Relaxed surfaces of BaPbSe2 (C2/c)

Miller indices refer to the conventional cell with roughly a = 9.2 Å, b = 9.3 Å, c = 8.0 Å, beta = 126.5°. A slab's termination, or an adsorbate's site, needn't be the most stable one. Unless it was free, the lattice is the bulk crystal's, which may come from another functional.

A (001) slab (4 Ba, 4 Pb and 8 Se atoms), relaxed in r2SCAN:
16
Lattice="6.5214 0 0 -0.0771 6.521 0 0 0 25.57" pbc="T T F"
Se 4.705 0.05 7.948
Ba 4.924 3.326 7.923
Se 1.664 3.499 8.097
Pb 1.805 6.415 8.197
Pb 1.524 3.429 11.036
Se 5.162 3.335 11.12
Se 1.656 6.499 11.093
Ba 4.99 0.069 11.154
Ba 1.768 0.17 14.416
Se 1.519 3.426 14.45
Se 5.025 0.262 14.477
Pb 5.157 3.332 14.534
Pb 4.876 0.345 17.373
Se 5.017 3.261 17.473
Se 2.053 0.189 17.622
Ba 1.757 3.434 17.647

A (22-1) slab (8 Ba, 8 Pb and 16 Se atoms), relaxed in r2SCAN with the first 16 atoms held:
32
Lattice="6.5214 0 0 0.2367 12.8566 0 0 0 25.9625" pbc="T T F"
Pb 3.499 4.849 11.185
Se 3.402 7.998 11.16
Se 3.464 1.702 11.34
Ba 6.667 8.065 11.335
Se 6.398 4.787 11.363
Ba 3.432 11.28 11.368
Pb 6.363 1.641 11.518
Se 6.697 11.348 11.543
Se 6.506 1.63 14.42
Pb 0.318 11.338 14.444
Ba 3.249 1.698 14.594
Ba 6.535 4.913 14.628
Se 0.283 8.191 14.6
Se 3.217 11.276 14.623
Se 3.279 4.981 14.803
Pb 3.182 8.13 14.778
Ba 3.303 1.556 8.176
Ba 6.595 4.882 8.199
Se 0.338 8.125 8.158
Se 3.144 11.211 8.2
Se 0.045 1.561 8.343
Se 3.344 4.816 8.307
Pb 3.172 8.15 8.308
Pb 0.345 11.349 8.508
Pb 6.336 1.629 17.454
Se 6.636 11.417 17.62
Pb 3.509 4.828 17.654
Se 3.337 8.163 17.655
Se 3.537 1.767 17.762
Se 6.343 4.853 17.804
Ba 6.607 8.096 17.764
Ba 3.378 11.422 17.787
